Relaxed surfaces of Cu3AsSeS3 (Cm)

Miller indices refer to the conventional cell with roughly a = 7.6 Å, b = 7.6 Å, c = 6.6 Å, beta = 125.4°. A slab's termination, or an adsorbate's site, needn't be the most stable one. Unless it was free, the lattice is the bulk crystal's, which may come from another functional.

A (221) slab (6 As, 18 Cu, 18 S and 6 Se atoms), relaxed in r2SCAN with the first 16 atoms held:
48
Lattice="5.3329 0 0 -0.0492 15.0288 0 0 0 23.7131" pbc="T T F"
Cu 2.497 5.715 10.842
Se 1.221 11.388 10.918
S 1.271 0.084 10.98
As 2.547 1.981 10.984
S 1.237 3.838 10.966
S 1.212 7.574 10.955
Cu 2.607 9.397 10.964
Cu 2.627 13.339 10.953
Cu 5.165 0.085 12.729
S 3.88 1.944 12.842
Se 3.889 5.758 12.804
Cu 5.295 7.709 12.839
Cu 5.275 3.767 12.85
S 3.89 9.483 12.866
As 5.166 11.38 12.871
S 3.855 13.237 12.852
S 1.408 3.807 7.102
Se 1.129 7.669 7.129
S 1.318 11.5 7.124
As 2.743 13.253 7.052
S 1.219 14.903 7.181
Cu 2.119 1.843 7.563
Cu 2.255 5.678 7.75
Cu 2.267 9.642 7.767
Cu 0.156 3.916 8.925
Cu 5.24 11.432 8.867
Se 3.992 1.98 8.996
S 3.982 5.661 9.102
As 5.183 7.637 9.094
S 3.958 9.568 9.138
S 3.86 13.208 9.095
Cu -0.045 14.96 9.067
Se 1.197 0.137 14.671
S 1.247 3.776 14.726
As 2.449 5.729 14.739
S 1.227 7.699 14.743
S 1.23 11.338 14.74
Cu 2.682 2.003 14.803
Cu 2.659 9.52 14.848
Cu 2.548 13.226 14.752
Cu 4.799 3.75 16.018
Cu 4.789 7.6 16.048
Cu 4.861 11.569 16.134
S 3.734 5.669 16.522
S 3.806 13.426 16.637
S 3.892 1.87 16.682
As 5.304 0.112 16.796
Se 3.941 9.577 16.817

A (20-1) slab (3 As, 9 Cu, 9 S and 3 Se atoms), relaxed in r2SCAN with the first 8 atoms held:
24
Lattice="6.5081 0 0 -2.1763 6.1335 0 0 0 23.6635" pbc="T T F"
Se 3.34 2.237 10.86
Cu -0.914 3.078 10.857
S -1.05 5.338 10.872
Cu 1.125 5.966 10.857
Cu 6.497 0.008 12.686
S 0.037 2.302 12.758
As 2.199 3.043 12.806
S 2.175 5.329 12.758
S 3.098 2.409 6.701
Se -0.876 5.215 7.156
Cu 3.327 0.501 7.656
Cu 4.972 2.831 7.656
Cu 2.262 2.999 8.685
S 0.103 2.235 9
S 2.26 5.289 9
As -2.072 6.06 8.989
Se -1.056 5.342 14.626
S 3.31 2.259 14.674
Cu -1.041 2.937 14.694
Cu 1.216 6.133 14.694
Cu 1.871 3.275 16.098
S -0.035 2.191 16.565
S 2.255 5.434 16.565
As -2.075 6.062 16.734

A (010) slab (3 As, 9 Cu, 9 S and 3 Se atoms), relaxed in r2SCAN with the first 8 atoms held:
24
Lattice="6.5093 0 0 -2.1379 6.1859 0 0 0 23.6357" pbc="T T F"
As 0.112 0.087 10.824
S 2.26 0.828 10.824
Cu 2.183 3.114 10.824
Se 4.487 3.877 10.824
Cu 1.265 6.179 12.592
S 5.505 0.826 12.678
S 1.181 3.919 12.726
Cu -0.921 3.086 12.811
Se 2.375 0.894 6.93
As 2.211 3.314 6.939
S 4.399 3.884 7.036
Cu -1.775 6.022 7.561
Cu -0.91 3.12 8.776
Cu 3.341 0.023 8.932
S 1.228 3.91 8.948
S 5.462 0.865 8.981
Se 2.235 0.75 14.579
As 2.301 3.171 14.576
S 4.438 4.006 14.571
Cu 6.38 0.13 14.732
Cu -0.709 2.912 15.885
Cu 1.656 6.003 16.038
S 1.226 3.884 16.368
S 5.527 0.908 16.631

A (021) slab (4 As, 12 Cu, 12 S and 4 Se atoms), relaxed in r2SCAN with the first 16 atoms held:
32
Lattice="6.5081 0 0 -0.0357 7.5745 0 0 0 24.1808" pbc="T T F"
Cu 4.313 3.793 10.146
Cu 1.226 5.751 10.137
As 4.376 0.125 10.178
Cu 1.118 1.963 10.316
S 2.213 0.075 10.919
S 5.45 1.975 10.943
S 2.167 3.862 10.959
Se 5.481 5.751 10.977
Cu 5.586 1.953 13.203
As 2.192 3.902 13.245
Cu 2.129 7.57 13.213
Cu 5.442 5.74 13.382
S 0.019 0.065 14.025
Se 3.333 1.953 14.044
S 0.029 3.852 13.986
S 3.266 5.752 14.01
As 0.01 3.951 6.808
Cu 3.403 2.066 7.626
Cu 6.46 7.57 7.634
Cu 3.255 5.724 7.67
S 4.308 0.092 7.842
Se 1.106 2.039 7.833
S 4.481 3.927 7.841
S 1.085 5.706 7.83
As 0.037 0.099 16.322
Cu 6.415 3.807 16.33
Cu 3.381 5.695 16.328
Cu 3.281 1.961 16.486
S 4.418 0.05 16.998
S 4.324 3.826 17.001
S 1.057 1.923 17.057
Se 1.107 5.755 17.183
